Relaxed crystal structures

Pb5Fe2O7Cl2 (I4/mmm), relaxed in r2SCAN+U+rVV10:
{"group": "I4/mmm", "cell": {"a": 3.97, "c": 34.383}, "sites": [["Pb", "2b", 0, 0, 0.5], ["Pb", "4e", 0, 0, 0.3917], ["Pb", "4e", 0, 0, 0.2845], ["Fe", "4e", 0, 0, 0.055], ["O", "2a", 0, 0, 0], ["O", "8g", 0, 0.5, 0.062], ["O", "4d", 0, 0.5, 0.25], ["Cl", "4e", 0, 0, 0.1409]]}

Li7Fe2O2Cl9 (Immm), relaxed in r2SCAN+U+rVV10:
{"group": "Immm", "cell": {"a": 3.469, "b": 3.644, "c": 52.136}, "sites": [["Li", "2a", 0, 0, 0], ["Li", "4i", 0.5, 0.5, 0.0488], ["Li", "4i", 0, 0, 0.0989], ["Li", "4i", 0.5, 0.5, 0.1449], ["Cl", "2c", 0.5, 0.5, 0], ["Cl", "4i", 0, 0, 0.0491], ["Cl", "4i", 0.5, 0.5, 0.0979], ["Cl", "4i", 0, 0, 0.1478], ["Cl", "4i", 0.5, 0.5, 0.2004], ["Fe", "4j", 0, 0.5, 0.232], ["O", "4i", 0, 0, 0.2434]]}

Na7Fe2O2Cl9 (Immm), relaxed in r2SCAN+U+rVV10:
{"group": "Immm", "cell": {"a": 3.656, "b": 3.864, "c": 55.319}, "sites": [["Na", "2a", 0, 0, 0], ["Na", "4i", 0.5, 0.5, 0.051], ["Na", "4i", 0, 0, 0.1027], ["Na", "4i", 0.5, 0.5, 0.1521], ["Cl", "2c", 0.5, 0.5, 0], ["Cl", "4i", 0, 0, 0.0512], ["Cl", "4i", 0.5, 0.5, 0.102], ["Cl", "4i", 0, 0, 0.1544], ["Cl", "4i", 0.5, 0.5, 0.2055], ["Fe", "4j", 0, 0.5, 0.2348], ["O", "4i", 0, 0, 0.2433]]}

LuFe2O4 (P2/m), relaxed in r2SCAN+U+rVV10:
{"group": "P2/m", "cell": {"a": 5.955, "b": 3.398, "c": 8.706, "beta": 104.12}, "sites": [["Lu", "1a", 0, 0, 0], ["Lu", "1e", 0.5, 0.5, 0], ["Fe", "2m", 0.2093, 0, 0.6437], ["Fe", "2n", 0.2874, 0.5, 0.3588], ["O", "2m", 0.134, 0, 0.3784], ["O", "2m", 0.288, 0, 0.8814], ["O", "2n", 0.2109, 0.5, 0.1276], ["O", "2n", 0.3845, 0.5, 0.6097]]}
